Relaxed point defects in La3SnO6 (R-3)

Each is one defect in a periodic cell, named by the atoms that it adds and removes. Nearby atoms may have rearranged, and its site needn't be the most stable one. Unless it was free, the lattice is the bulk crystal's, which may come from another functional.

One Sn vacancy (La18O36Sn5), relaxed in r2SCAN:
59
Lattice="-5.1497 8.9196 0 10.2995 0 0 -15.4492 8.9196 -11.4401" pbc="T T T"
O -16.589 13.378 -10.646
O -13.591 14.623 -10.646
O -16.168 16.597 -10.646
La -9.381 9.491 -9.894
La -12.839 12.298 -9.894
La -8.679 13.889 -9.894
O -7.12 9.193 -9.699
O -14.227 10.489 -9.699
O -9.552 15.996 -9.699
Sn -15.449 14.866 -9.549
La -12.997 8.568 -9.156
La -6.071 11.219 -9.156
La -11.83 15.891 -9.156
O -11.326 10.552 -8.908
O -8.626 11.674 -8.908
O -10.947 13.452 -8.908
O -9.223 7.396 -8.458
O -14.732 13.209 -8.458
O -6.943 15.074 -8.458
Sn -10.299 11.893 -7.664
O -6.604 7.14 -6.801
O -2.882 8.55 -6.801
O -5.963 11.069 -6.801
O -9.667 10.315 -6.419
O -11.982 12.134 -6.419
O -9.249 13.229 -6.419
La -2.494 6.3 -6.152
La -8.746 7.93 -6.152
La -4.209 12.529 -6.152
Sn -5.15 8.92 -5.72
La -6.091 5.31 -5.288
La -1.553 9.909 -5.288
La -7.805 11.539 -5.288
O -1.05 4.61 -5.021
O 1.682 5.705 -5.021
O -0.632 7.524 -5.021
O -4.336 6.77 -4.639
O -7.418 9.29 -4.639
O -3.695 10.699 -4.639
Sn 0 5.946 -3.776
O -3.356 2.765 -2.982
O 4.433 4.631 -2.982
O -1.077 10.443 -2.982
O 0.648 4.388 -2.532
O -1.674 6.165 -2.532
O 1.026 7.287 -2.532
La 1.53 1.948 -2.284
La -4.228 6.62 -2.284
La 2.698 9.271 -2.284
Sn 5.15 2.973 -1.891
O -0.748 1.843 -1.741
O 3.927 7.35 -1.741
O -3.179 8.646 -1.741
La -1.621 3.95 -1.546
La 2.539 5.541 -1.546
La -0.919 8.348 -1.546
O 5.868 1.242 -0.794
O 3.292 3.216 -0.794
O 6.289 4.461 -0.794

One interstitial H atom (HLa12O24Sn4, net moment 1 μB), relaxed in r2SCAN with the lattice free:
41
Lattice="-0.0001 -5.8892 -7.7353 -5.1003 2.9447 -7.7352 5.1002 2.9447 -7.7353" pbc="T T T"
Sn 0.038 0.006 -23.087
Sn 0.038 0.006 -17.022
O 0.932 -2.119 -16.396
O -2.25 0.295 -16.396
O 1.431 1.844 -16.396
H 0.038 0.006 -15.072
O 3.46 -2.696 -14.078
La 0.978 -2.286 -14.053
O -4.014 -1.606 -14.078
La -2.418 0.339 -14.053
La 1.553 1.967 -14.053
O 0.667 4.321 -14.078
La -2.483 -3.295 -13.079
La 4.157 -0.526 -13.079
La -1.561 3.84 -13.079
O -1.01 -1.322 -12.863
O 1.712 -0.237 -12.864
O -0.588 1.578 -12.863
Sn 0.038 0.006 -11.629
O -2.556 -3.36 -10.79
O 4.25 -0.557 -10.79
O -1.58 3.936 -10.79
O 0.66 -1.559 -10.376
O -1.629 0.25 -10.376
O 1.082 1.328 -10.376
La 1.516 -3.94 -10.139
La -4.119 0.699 -10.139
La 2.716 3.26 -10.139
La -1.488 -1.987 -9.264
La 2.527 -0.319 -9.264
La -0.925 2.324 -9.264
O -0.569 -4.342 -8.893
O 4.106 1.655 -8.893
O -3.424 2.705 -8.893
O -1.365 -1.758 -6.911
O 2.267 -0.327 -6.911
O -0.789 2.104 -6.911
Sn 0.038 0.006 -5.843
O 0.799 -1.71 -4.808
O -1.829 0.205 -4.808
O 1.143 1.523 -4.808

One interstitial H atom (HLa18O36Sn6, charge +1), loosely relaxed in r2SCAN:
61
Lattice="5.1497 -8.9196 0 -5.1497 -8.9196 0 0 0 -11.4401" pbc="T T T"
O -1.362 -13.674 -10.67
O 2.058 -12.109 -10.528
O -0.71 -10.022 -10.534
O 3.481 -8.651 -10.213
O -4.085 -7.64 -10.245
O 0.603 -1.547 -10.203
La 1.012 -8.282 -9.952
La 1.589 -3.907 -10.002
La -2.552 -5.616 -9.949
Sn 0.157 -11.699 -9.4
La -0.938 -15.404 -9.267
La 3.625 -10.928 -9.143
La -2.63 -9.281 -9.145
O 1.641 -6.167 -8.952
O -1.044 -7.314 -8.925
O -0.655 -4.359 -8.907
O -2.443 -11.51 -8.462
O 1.465 -10.053 -8.475
O 0.959 -14.386 -8.366
Sn -0.012 -5.938 -7.669
O -1.173 -15.5 -6.836
O 3.876 -10.678 -6.79
O -2.984 -9.279 -6.774
H 4.268 -7.5 -6.616
O 0.597 -7.495 -6.388
O -1.657 -5.727 -6.365
O 1.008 -4.616 -6.344
La -2.486 -11.62 -6.215
La 0.958 -14.301 -6.103
La 1.605 -9.824 -6.129
Sn 0.187 -0.326 -5.858
La -1.546 -7.959 -5.271
La -1.02 -3.642 -5.302
O 1.669 -12.14 -5.164
O -0.595 -10.321 -5.171
O -1.091 -13.243 -5.063
La 2.322 -6.242 -5.139
O 0.811 -1.973 -4.764
O -3.623 -7.118 -4.65
O 2.724 -8.493 -4.604
Sn 0.001 -11.883 -3.875
O -0.846 -3.848 -3.01
O -1.2 -7.578 -2.877
O 1.921 -6.25 -2.798
O -1.672 -11.585 -2.659
O 0.602 -13.447 -2.637
O 1.039 -10.583 -2.585
La 0.945 -2.367 -2.354
La 2.586 -8.622 -2.314
La -3.609 -6.884 -2.331
Sn 0.034 -6.16 -1.692
La -1.568 -13.854 -1.508
La 2.502 -12.279 -1.499
La -0.979 -9.604 -1.467
O -0.656 -16.28 -1.318
O 4.102 -10.269 -1.27
O -3.448 -9.17 -1.302
O 0.822 -8.167 -0.832
O -2.603 -5.552 -0.795
O 1.614 -3.889 -0.842
Sn -5.146 -8.922 -0.044

One interstitial H atom (HLa18O36Sn6, charge -1), loosely relaxed in r2SCAN:
61
Lattice="5.1497 -8.9196 0 -5.1497 -8.9196 0 0 0 -11.4401" pbc="T T T"
O -1.168 -13.494 -10.517
O 1.962 -12.114 -10.517
O -0.793 -10.093 -10.512
O 3.477 -8.644 -10.357
O -4.074 -7.611 -10.364
O 0.597 -1.586 -10.372
La 0.985 -8.33 -9.962
La -2.545 -5.607 -9.964
La 1.586 -3.913 -9.963
Sn 0.025 -11.877 -9.459
La -0.911 -15.582 -9.077
La 3.664 -10.842 -9.07
La -2.738 -9.25 -9.075
O -1.05 -7.292 -8.969
O 1.7 -6.19 -8.957
O -0.63 -4.361 -8.969
O 0.951 -14.382 -8.418
O -2.661 -11.458 -8.402
O 1.656 -9.875 -8.434
H -5.145 -8.924 -8.076
Sn 0.004 -5.946 -7.702
O -0.917 -15.725 -6.713
O 3.78 -10.779 -6.718
O -2.86 -9.166 -6.712
O 0.602 -7.498 -6.433
O -1.631 -5.685 -6.423
O 1.043 -4.661 -6.416
La 0.973 -14.253 -6.135
La -2.53 -11.545 -6.127
La 1.569 -9.879 -6.14
Sn -5.144 -8.909 -6.091
La -1.501 -7.908 -5.257
La 2.456 -6.268 -5.258
La -0.948 -3.659 -5.251
O -1.061 -13.229 -5.052
O -0.618 -10.309 -5.056
O 1.69 -12.145 -5.045
O 2.624 -8.516 -4.631
O -3.537 -6.938 -4.632
O 0.909 -2.384 -4.625
Sn -0.001 -11.893 -3.826
O -1.19 -7.537 -2.867
O 1.96 -6.188 -2.864
O -0.774 -4.127 -2.858
O -1.641 -11.643 -2.552
O 0.601 -13.436 -2.549
O 1.03 -10.598 -2.549
La 2.554 -8.574 -2.345
La -3.548 -6.856 -2.346
La 0.997 -2.418 -2.336
Sn 0.01 -5.94 -1.722
La -1.529 -13.901 -1.452
La 2.501 -12.213 -1.456
La -0.976 -9.563 -1.453
O -0.641 -16.259 -1.402
O 4.094 -10.263 -1.406
O -3.461 -9.158 -1.402
O 0.867 -8.338 -0.805
O -2.503 -5.503 -0.81
O 1.628 -4.016 -0.812
Sn 5.147 -8.92 -0.137

Ba in place of one La atom (BaLa17O36Sn6, charge -1), loosely relaxed in r2SCAN:
60
Lattice="5.1497 -8.9196 0 -5.1497 -8.9196 0 0 0 -11.4401" pbc="T T T"
O -1.22 -13.349 -10.556
O -0.901 -9.647 -10.617
O 1.936 -12.231 -10.514
O 3.389 -8.788 -10.466
O -4.017 -7.68 -10.279
O 0.571 -1.609 -10.269
La 0.908 -8.28 -10.01
La -2.552 -5.668 -9.98
La 1.503 -3.908 -9.967
Sn 0.089 -12.172 -9.348
La 3.536 -10.895 -9.124
La -2.656 -9.296 -9.114
Ba -1.062 -15.648 -9.002
O 1.499 -6.141 -9.031
O -0.717 -4.366 -8.936
O -1.136 -7.291 -8.821
O 0.908 -14.011 -8.446
O -2.625 -11.513 -8.442
O 1.672 -9.712 -8.438
Sn -0.043 -5.926 -7.645
O 3.785 -10.693 -6.809
O -3.164 -9.134 -6.646
O -0.681 -16 -6.457
O 0.621 -7.469 -6.39
O 1.091 -4.666 -6.437
O -1.658 -5.658 -6.337
La -2.523 -11.582 -6.161
La 1.618 -9.838 -6.156
La 1.039 -14.234 -6.106
Sn -4.936 -8.712 -5.43
La -1.496 -7.972 -5.298
La -0.916 -3.522 -5.323
La 2.517 -6.297 -5.233
O -1.008 -13.24 -5.114
O 1.674 -12.119 -5.094
O -0.624 -10.333 -5.11
O -3.626 -7.044 -4.633
O 1.057 -2.495 -4.583
O 2.542 -8.515 -4.54
Sn 0.016 -11.886 -3.831
O -1.514 -7.972 -3.032
O -0.987 -3.605 -3.017
O 2.404 -6.226 -2.911
O 0.675 -13.47 -2.579
O -1.627 -11.722 -2.511
O 1.036 -10.578 -2.507
La 2.63 -8.581 -2.297
La -3.471 -6.912 -2.289
La 0.949 -2.45 -2.35
Sn 0.25 -5.974 -2.079
La 2.529 -12.233 -1.48
La -0.999 -9.569 -1.491
La -1.428 -13.916 -1.431
O 4.115 -10.261 -1.352
O -0.544 -16.243 -1.312
O -3.483 -9.234 -1.324
O 0.757 -7.791 -0.973
O 1.332 -4.443 -0.899
O -2.15 -5.596 -0.831
Sn 0.007 -0.029 -0.082

Ba in place of one La atom (BaLa17O36Sn6, charge +1), loosely relaxed in r2SCAN:
60
Lattice="5.1497 -8.9196 0 -5.1497 -8.9196 0 0 0 -11.4401" pbc="T T T"
Sn 0.008 -0.064 -11.398
O -1.115 -13.207 -10.707
O 1.834 -12.093 -10.621
O -0.708 -10.112 -10.578
O 3.434 -8.869 -10.194
O -4.018 -7.678 -10.179
O 0.645 -1.651 -10.109
La 1.012 -8.403 -9.977
La -2.688 -5.602 -9.965
La 1.609 -3.873 -9.954
Sn 0 -11.851 -9.553
Ba -1.025 -15.43 -9.118
La 3.505 -11.052 -9.117
La -2.524 -9.276 -9.142
O 1.52 -6.165 -9.109
O -0.707 -4.388 -9.067
O -1.105 -7.295 -9.012
O -1.87 -11.665 -8.527
O 1.116 -10.377 -8.48
O 0.776 -13.478 -8.434
Sn -0.053 -5.95 -7.759
O 3.588 -10.83 -6.86
O -2.731 -9.271 -6.874
O -0.802 -15.733 -6.578
O 1.047 -4.598 -6.576
O 0.643 -7.496 -6.479
O -1.691 -5.677 -6.458
La -2.48 -11.515 -6.176
La 1.569 -9.893 -6.153
La 0.976 -14.144 -6.135
Sn -0.088 -17.519 -5.64
La -1.569 -7.962 -5.335
La 2.455 -6.215 -5.274
La -0.899 -3.565 -5.321
O -1.056 -13.197 -5.078
O -0.593 -10.317 -5.078
O 1.705 -12.124 -5.034
O 2.947 -8.499 -4.663
O -3.809 -7.144 -4.692
O 0.975 -2.382 -4.611
Sn 0.009 -11.879 -3.822
O -1.479 -7.849 -3.021
O 2.097 -6.194 -2.915
O -0.754 -4.006 -2.907
O 0.635 -13.475 -2.612
O 1.083 -10.564 -2.59
O -1.631 -11.662 -2.532
La 2.635 -8.574 -2.293
La -3.534 -6.955 -2.305
La 1.015 -2.386 -2.34
Sn 0.17 -5.779 -1.807
La -1.458 -13.882 -1.475
La 2.497 -12.251 -1.503
La -0.923 -9.551 -1.504
O 4.126 -10.289 -1.278
O -0.626 -16.278 -1.201
O -3.455 -9.212 -1.199
O 0.926 -8.251 -0.786
O -2.501 -5.545 -0.755
O 1.462 -4.216 -0.819

Ba in place of one La atom (BaLa17O36Sn6, atomic moments summing to 0.8 μB), loosely relaxed in r2SCAN:
60
Lattice="5.1497 -8.9196 0 -5.1497 -8.9196 0 0 0 -11.4401" pbc="T T T"
O -0.943 -9.622 -10.668
O -1.239 -13.401 -10.588
O 1.996 -12.289 -10.597
O 3.383 -8.823 -10.539
O -4.008 -7.666 -10.382
O 0.587 -1.608 -10.331
La 0.898 -8.296 -9.997
La -2.523 -5.679 -9.979
La 1.516 -3.918 -9.937
Sn 0.083 -12.197 -9.419
La 3.535 -10.917 -9.14
La -2.67 -9.289 -9.129
Ba -1.042 -15.675 -9.026
O 1.511 -6.162 -9.017
O -0.715 -4.381 -8.935
O -1.141 -7.3 -8.807
O 0.912 -13.982 -8.453
O -2.569 -11.497 -8.428
O 1.68 -9.744 -8.43
Sn -0.036 -5.932 -7.649
O 3.766 -10.761 -6.823
O -3.128 -9.123 -6.647
O -0.656 -15.963 -6.455
O 0.626 -7.465 -6.38
O 1.078 -4.648 -6.441
O -1.657 -5.668 -6.332
La 1.031 -14.219 -6.106
La -2.525 -11.552 -6.138
La 1.648 -9.846 -6.139
Sn -4.927 -8.692 -5.438
La -1.47 -7.948 -5.297
La -0.905 -3.554 -5.321
La 2.507 -6.274 -5.234
O -0.994 -13.217 -5.071
O 1.708 -12.121 -5.006
O -0.617 -10.304 -5.039
O -3.62 -7.059 -4.608
O 1.026 -2.49 -4.558
O 2.576 -8.495 -4.532
Sn 0.023 -11.879 -3.784
O -1.308 -7.643 -2.977
O 2.174 -6.168 -2.922
O -0.828 -3.993 -2.934
O 0.685 -13.471 -2.506
O -1.63 -11.707 -2.476
O 1.04 -10.569 -2.454
La 2.564 -8.545 -2.286
La -3.49 -6.865 -2.294
La 1.004 -2.481 -2.329
Sn 0.042 -5.925 -1.94
La 2.575 -12.216 -1.492
O 4.124 -10.295 -1.461
La -1.005 -9.505 -1.496
O -0.583 -16.246 -1.389
La -1.502 -13.937 -1.443
O -3.476 -9.193 -1.435
O 0.712 -7.754 -0.921
O -1.925 -5.643 -0.85
O 1.273 -4.443 -0.84
Sn 0.003 -0.04 -0.151

Sb in place of one Sn atom (La18O36SbSn5, charge +1), loosely relaxed in r2SCAN:
60
Lattice="5.1497 -8.9196 0 -5.1497 -8.9196 0 0 0 -11.4401" pbc="T T T"
O 2.38 -12.207 -10.655
O -1.342 -13.511 -10.526
O -0.87 -10.018 -10.525
O -4.113 -7.593 -10.272
O 3.476 -8.67 -10.232
O 0.582 -1.554 -10.192
La 1.491 -3.917 -9.964
La 0.96 -8.344 -9.935
La -2.563 -5.552 -9.947
Sn -0.324 -11.844 -9.415
La -0.954 -15.51 -9.159
La 3.557 -10.899 -9.14
La -2.691 -9.195 -9.108
O -1.058 -7.261 -8.918
O 1.677 -6.192 -8.89
O -0.667 -4.351 -8.828
O -2.31 -11.543 -8.513
O 0.883 -14.352 -8.407
O 1.557 -9.926 -8.378
Sn -0.006 -5.953 -7.629
O -0.83 -16.146 -6.755
O -2.93 -9.222 -6.82
O 3.938 -10.388 -6.709
O -1.655 -5.686 -6.351
O 1.042 -4.624 -6.378
O 0.599 -7.494 -6.304
La 1.015 -14.264 -6.143
La -2.591 -11.498 -6.137
La 1.49 -9.808 -6.139
Sb 4.847 -8.879 -5.669
La -1.638 -7.941 -5.294
La 2.53 -6.215 -5.304
La -0.954 -3.589 -5.289
O -1.036 -13.21 -5.192
O 1.69 -12.103 -5.155
O -0.666 -10.307 -5.111
O 3.022 -8.619 -4.701
O -3.681 -6.967 -4.603
O 0.849 -2.318 -4.611
Sn -0.007 -11.886 -3.874
O 2.45 -6.267 -3.074
O -0.891 -4.005 -2.965
O -1.41 -7.662 -2.928
O 0.602 -13.417 -2.563
O -1.671 -11.64 -2.61
O 1.032 -10.536 -2.65
La 2.569 -8.509 -2.286
La -3.641 -6.873 -2.326
La 0.971 -2.4 -2.327
Sn -0.279 -5.891 -1.907
La -1.586 -13.869 -1.496
La 2.491 -12.168 -1.496
La -0.974 -9.552 -1.484
O 4.085 -10.223 -1.358
O -3.488 -9.177 -1.309
O -0.663 -16.242 -1.241
O -2.193 -5.611 -0.897
O 0.847 -8.29 -0.775
O 1.469 -4.063 -0.808
Sn 5.138 -8.931 -0.056

Sb in place of one Sn atom (La18O36SbSn5, charge -1), loosely relaxed in r2SCAN:
60
Lattice="5.1497 -8.9196 0 -5.1497 -8.9196 0 0 0 -11.4401" pbc="T T T"
Sb 5.101 -8.98 -11.362
O -1.529 -14.08 -10.735
O -1.028 -9.336 -10.728
O 2.32 -12.229 -10.542
O 0.65 -1.533 -10.163
O 3.438 -8.761 -10.103
La 0.925 -8.291 -9.983
La 1.698 -3.969 -9.969
La -2.53 -5.655 -9.829
Sn 0.264 -11.915 -9.741
O -3.943 -7.413 -9.224
La 3.635 -11.022 -9.093
La -0.968 -15.503 -9.046
La -2.55 -9.253 -9.017
O 1.68 -6.226 -8.851
O -0.543 -4.375 -8.875
O -0.967 -7.269 -8.806
O 1.216 -10.298 -8.613
O 0.76 -13.534 -8.478
O -2.263 -11.602 -8.396
Sn 0.051 -5.926 -7.6
O 3.567 -10.902 -6.853
O -0.928 -15.409 -6.764
O -2.743 -9.288 -6.638
O 0.661 -7.512 -6.363
O -1.661 -5.708 -6.354
O 1.066 -4.631 -6.279
La 0.952 -14.238 -6.179
La 1.57 -9.905 -6.206
La -2.453 -11.621 -6.124
Sn -4.777 -8.959 -5.886
La -0.995 -3.572 -5.304
La -1.427 -7.937 -5.235
La 2.531 -6.325 -5.233
O 1.659 -12.153 -5.107
O -1.024 -13.223 -5.024
O -0.541 -10.292 -5.042
O -3.74 -7.334 -4.783
O 0.801 -1.912 -4.797
O 2.754 -8.616 -4.683
Sn 0.046 -11.896 -3.805
O -0.913 -3.74 -3.005
O -1.168 -7.5 -2.904
O 1.773 -6.207 -2.928
O -1.666 -11.645 -2.657
O 0.654 -13.491 -2.631
O 1.091 -10.672 -2.471
La 2.615 -8.68 -2.41
La -3.707 -6.978 -2.357
La 0.985 -2.376 -2.383
O -0.814 -16.141 -1.972
O -3.343 -9.244 -1.657
Sn 0.074 -6.199 -1.694
La -1.604 -13.919 -1.571
La 2.521 -12.432 -1.465
La -0.994 -9.561 -1.518
O 4.129 -10.257 -1.124
O 0.928 -8.073 -0.892
O 1.619 -3.857 -0.791
O -2.832 -5.728 -0.635

Sb in place of one Sn atom (La18O36SbSn5, atomic moments summing to 0.5 μB), loosely relaxed in r2SCAN:
60
Lattice="5.1497 -8.9196 0 -5.1497 -8.9196 0 0 0 -11.4401" pbc="T T T"
O 2.379 -12.157 -10.648
O -0.862 -10.005 -10.56
O -1.306 -13.526 -10.514
O 3.484 -8.652 -10.25
O -4.12 -7.572 -10.277
O 0.586 -1.548 -10.212
La 0.989 -8.322 -9.984
La 1.497 -3.905 -9.966
La -2.582 -5.52 -9.933
Sn -0.328 -11.849 -9.424
La -0.961 -15.517 -9.104
La 3.57 -10.872 -9.097
La -2.669 -9.179 -9.131
O -1.051 -7.24 -8.997
O 1.678 -6.186 -8.92
O -0.656 -4.35 -8.888
O -2.302 -11.55 -8.522
O 0.872 -14.297 -8.403
O 1.559 -9.87 -8.407
Sn -0.022 -5.948 -7.674
O -2.657 -9.213 -6.86
O -0.915 -15.763 -6.677
O 3.717 -10.707 -6.631
O -1.677 -5.694 -6.401
O 1.005 -4.596 -6.429
O 0.579 -7.476 -6.34
La 1.435 -9.87 -6.162
La 0.967 -14.262 -6.123
La -2.59 -11.455 -6.128
Sb 4.739 -8.87 -6.062
La -1.597 -7.908 -5.269
La 2.444 -6.164 -5.287
La -0.981 -3.653 -5.24
O -1.096 -13.174 -5.127
O 1.642 -12.151 -5.094
O -0.68 -10.29 -5.021
O 3.01 -8.591 -4.899
O -3.639 -6.983 -4.603
O 0.847 -2.353 -4.607
Sn -0.027 -11.901 -3.837
O 2.287 -6.29 -3.01
O -0.819 -4.134 -2.855
O -1.281 -7.506 -2.84
O 1.063 -10.565 -2.66
O -1.655 -11.628 -2.554
O 0.568 -13.439 -2.533
La 2.606 -8.557 -2.394
La -3.653 -6.865 -2.331
La 0.997 -2.373 -2.321
Sn -0.316 -5.905 -1.693
La -1.611 -13.895 -1.477
La 2.486 -12.164 -1.474
La -0.934 -9.551 -1.494
O 4.106 -10.23 -1.379
O -0.678 -16.262 -1.292
O -3.464 -9.144 -1.316
O -2.346 -5.575 -0.872
O 0.973 -8.439 -0.822
O 1.569 -3.952 -0.786
Sn 5.138 -8.917 -0.061

V in place of one Sn atom (La18O36Sn5V, charge +1, atomic moments summing to 1.9 μB), loosely relaxed in r2SCAN:
60
Lattice="5.1497 -8.9196 0 -5.1497 -8.9196 0 0 0 -11.4401" pbc="T T T"
O -1.313 -13.52 -10.541
O 2.03 -12.219 -10.539
O -0.729 -9.968 -10.538
O 3.478 -8.628 -10.2
O -4.073 -7.611 -10.203
O 0.595 -1.578 -10.196
La 0.975 -8.271 -9.943
La -2.51 -5.622 -9.938
La 1.541 -3.938 -9.946
Sn 0.017 -11.88 -9.444
La -0.919 -15.514 -9.068
La 3.599 -10.874 -9.077
La -2.671 -9.283 -9.067
O -1.029 -7.293 -8.796
O 1.7 -6.162 -8.774
O -0.653 -4.371 -8.789
O 0.938 -14.269 -8.394
O -2.522 -11.521 -8.399
O 1.564 -9.911 -8.416
Sn 0.002 -5.941 -7.512
O 3.971 -10.424 -6.775
O -3.273 -9.165 -6.776
O -0.695 -16.167 -6.75
O 0.648 -7.506 -6.233
O -1.679 -5.716 -6.238
O 1.034 -4.594 -6.228
La 1.014 -14.396 -6.116
La -2.668 -11.504 -6.124
La 1.653 -9.776 -6.127
V 5.147 -8.917 -5.721
La -1.662 -8.062 -5.313
La 2.665 -6.328 -5.315
La -1.013 -3.446 -5.32
O -1.035 -13.242 -5.214
O 1.676 -12.121 -5.2
O -0.65 -10.33 -5.205
O 3.264 -8.671 -4.663
O -3.979 -7.415 -4.663
O 0.686 -1.671 -4.691
Sn -0.009 -11.895 -3.926
O -1.57 -7.933 -3.024
O 2.511 -6.319 -3.039
O -0.943 -3.571 -3.038
O 0.644 -13.467 -2.651
O -1.703 -11.675 -2.661
O 1.026 -10.541 -2.648
La 2.676 -8.557 -2.365
La -3.599 -6.962 -2.365
La 0.915 -2.32 -2.378
Sn -0.016 -5.955 -1.989
La -1.549 -13.905 -1.49
La 2.495 -12.216 -1.5
La -0.978 -9.564 -1.495
O -0.593 -16.259 -1.244
O 4.07 -10.233 -1.234
O -3.482 -9.208 -1.238
O 0.73 -7.876 -0.9
O -2.042 -5.614 -0.899
O 1.3 -4.318 -0.903
Sn 5.147 -8.919 0.001

V in place of one Sn atom (La18O36Sn5V, charge -1, atomic moments summing to 1.8 μB), loosely relaxed in r2SCAN:
60
Lattice="5.1497 -8.9196 0 -5.1497 -8.9196 0 0 0 -11.4401" pbc="T T T"
V -5.14 -8.922 -11.421
O -1.436 -13.74 -10.666
O 1.997 -12.093 -10.529
O -0.687 -10.029 -10.502
O 0.603 -1.57 -10.292
O 3.538 -8.667 -10.169
O -4.086 -7.611 -10.236
La 1.067 -8.275 -9.957
La 1.591 -3.943 -9.953
La -2.533 -5.646 -9.941
Sn 0.189 -11.654 -9.352
La -0.879 -15.48 -9.197
La 3.669 -10.913 -9.175
La -2.656 -9.292 -9.202
O -0.992 -7.271 -8.951
O -0.61 -4.401 -8.951
O 1.707 -6.179 -8.862
O 1.439 -10.045 -8.475
O 0.996 -14.285 -8.376
O -2.609 -11.521 -8.423
Sn 0.009 -5.951 -7.641
O 3.578 -10.958 -6.876
O -2.642 -9.187 -6.884
O -0.87 -15.698 -6.752
O 1.029 -4.625 -6.356
O 0.67 -7.512 -6.345
O -1.639 -5.704 -6.324
La 1.001 -14.227 -6.131
La -2.573 -11.455 -6.144
La 1.644 -9.889 -6.124
Sn -0.068 -17.547 -5.847
La -1.541 -7.982 -5.308
La 2.52 -6.223 -5.287
La -0.92 -3.56 -5.279
O -1.062 -13.189 -5.085
O -0.557 -10.325 -5.098
O 1.697 -12.143 -5.027
O 3.132 -8.554 -4.693
O -3.959 -7.271 -4.703
O 0.873 -2.165 -4.56
Sn 0.001 -11.883 -3.814
O -1.563 -7.935 -3.013
O 2.146 -6.213 -2.956
O -0.774 -3.958 -2.883
O 0.623 -13.458 -2.572
O 1.084 -10.563 -2.587
O -1.632 -11.62 -2.5
La 2.711 -8.58 -2.262
La 0.973 -2.255 -2.25
La -3.575 -6.983 -2.236
Sn 0.128 -5.706 -1.889
La -1.516 -13.928 -1.495
La 2.507 -12.221 -1.47
La -0.91 -9.515 -1.466
O -0.609 -16.288 -1.259
O 4.086 -10.261 -1.261
O -3.453 -9.161 -1.151
O 1.359 -4.212 -0.91
O 0.974 -8.265 -0.784
O -2.417 -5.529 -0.806

V in place of one Sn atom (La18O36Sn5V, charge -3, atomic moments summing to 1.8 μB), loosely relaxed in r2SCAN:
60
Lattice="5.1497 -8.9196 0 -5.1497 -8.9196 0 0 0 -11.4401" pbc="T T T"
O -1.697 -13.972 -10.66
O 2.694 -12.297 -10.657
O -0.983 -9.317 -10.674
O 3.464 -8.651 -10.29
O 0.636 -1.579 -10.292
O -4.119 -7.61 -10.242
La 0.944 -8.207 -9.989
La -2.444 -5.628 -10.007
La 1.493 -3.982 -9.999
La -0.94 -15.531 -9.196
La 3.631 -10.858 -9.207
La -2.71 -9.265 -9.225
Sn 0.017 -11.875 -8.896
O -1.062 -7.232 -8.769
O 1.627 -6.213 -8.815
O -0.557 -4.397 -8.808
O 0.973 -14.089 -8.552
O -2.463 -11.6 -8.512
O 1.449 -9.917 -8.544
Sn 0.004 -5.935 -7.539
O -0.938 -15.342 -6.881
O 3.501 -10.993 -6.88
O -2.793 -9.286 -6.802
O 0.625 -7.514 -6.282
La 0.919 -14.126 -6.215
La -2.392 -11.609 -6.198
La 1.54 -9.968 -6.178
O -1.673 -5.682 -6.249
O 1.083 -4.624 -6.24
Sn -4.861 -8.957 -5.947
La -1.563 -7.988 -5.305
La 2.589 -6.375 -5.303
La -0.963 -3.531 -5.303
O -1.07 -13.222 -4.899
O 1.681 -12.156 -4.901
O -0.62 -10.31 -4.94
O -3.949 -7.364 -4.794
O 0.85 -1.763 -4.748
O 2.916 -8.667 -4.625
Sn -0.001 -11.882 -3.703
O -1.619 -7.945 -3.054
O -0.875 -3.483 -3.038
O 2.335 -6.292 -2.949
O 0.629 -13.476 -2.47
O -1.695 -11.649 -2.432
O 1.035 -10.557 -2.404
La 2.7 -8.62 -2.309
La -3.619 -6.975 -2.313
La 0.934 -2.261 -2.306
Sn 0.247 -5.967 -2.164
La -1.535 -13.956 -1.458
La 2.594 -12.269 -1.478
La -1.012 -9.475 -1.484
O -0.607 -16.279 -1.31
O 4.134 -10.196 -1.257
O -3.517 -9.163 -1.254
O 0.801 -7.733 -0.981
O 1.208 -4.368 -0.988
O -2.241 -5.701 -0.911
V 5.14 -8.904 -0.033

V in place of one Sn atom (La18O36Sn5V, charge -2, atomic moments summing to 2.6 μB), relaxed in r2SCAN:
60
Lattice="5.1497 -8.9196 0 -5.1497 -8.9196 0 0 0 -11.4401" pbc="T T T"
V -5.135 -8.923 -11.439
O -1.448 -13.81 -10.698
O 2.071 -12.068 -10.57
O -0.717 -9.977 -10.551
O -4.043 -7.573 -10.15
O 0.647 -1.654 -10.209
O 3.469 -8.654 -10.06
La 1.061 -8.287 -9.947
La -2.553 -5.627 -9.932
La 1.617 -3.935 -9.941
Sn 0.169 -11.671 -9.444
La -0.876 -15.497 -9.188
La 3.678 -10.891 -9.179
La -2.664 -9.307 -9.206
O -1.003 -7.265 -8.931
O -0.597 -4.393 -8.934
O 1.708 -6.184 -8.839
O 1.359 -10.101 -8.45
O -2.475 -11.564 -8.398
O 0.98 -14.196 -8.344
Sn 0.006 -5.946 -7.647
O 3.575 -10.956 -6.851
O -2.661 -9.196 -6.869
O -0.879 -15.68 -6.728
O 0.673 -7.504 -6.34
O -1.643 -5.708 -6.323
O 1.022 -4.617 -6.346
La 0.987 -14.233 -6.112
La -2.581 -11.443 -6.136
La 1.639 -9.893 -6.125
Sn -0.081 -17.559 -5.858
La -1.535 -7.974 -5.313
La 2.496 -6.217 -5.275
La -0.927 -3.577 -5.258
O -1.083 -13.184 -5.086
O -0.563 -10.32 -5.105
O 1.691 -12.146 -5.041
O 3.128 -8.536 -4.706
O -3.934 -7.301 -4.718
O 0.829 -2.148 -4.567
Sn -0.005 -11.879 -3.822
O -1.437 -7.779 -3.023
O 1.986 -6.185 -2.945
O -0.738 -4.093 -2.88
O 0.615 -13.465 -2.619
O 1.096 -10.574 -2.618
O -1.63 -11.599 -2.535
La 2.731 -8.601 -2.263
La -3.584 -6.99 -2.244
La 0.98 -2.245 -2.234
Sn 0.156 -5.725 -1.761
La -1.52 -13.931 -1.515
La 2.51 -12.252 -1.487
La -0.9 -9.483 -1.503
O -0.649 -16.215 -1.374
O 4.058 -10.336 -1.336
O -3.349 -9.164 -1.228
O 1.426 -4.135 -0.901
O 1.032 -8.334 -0.775
O -2.554 -5.539 -0.783
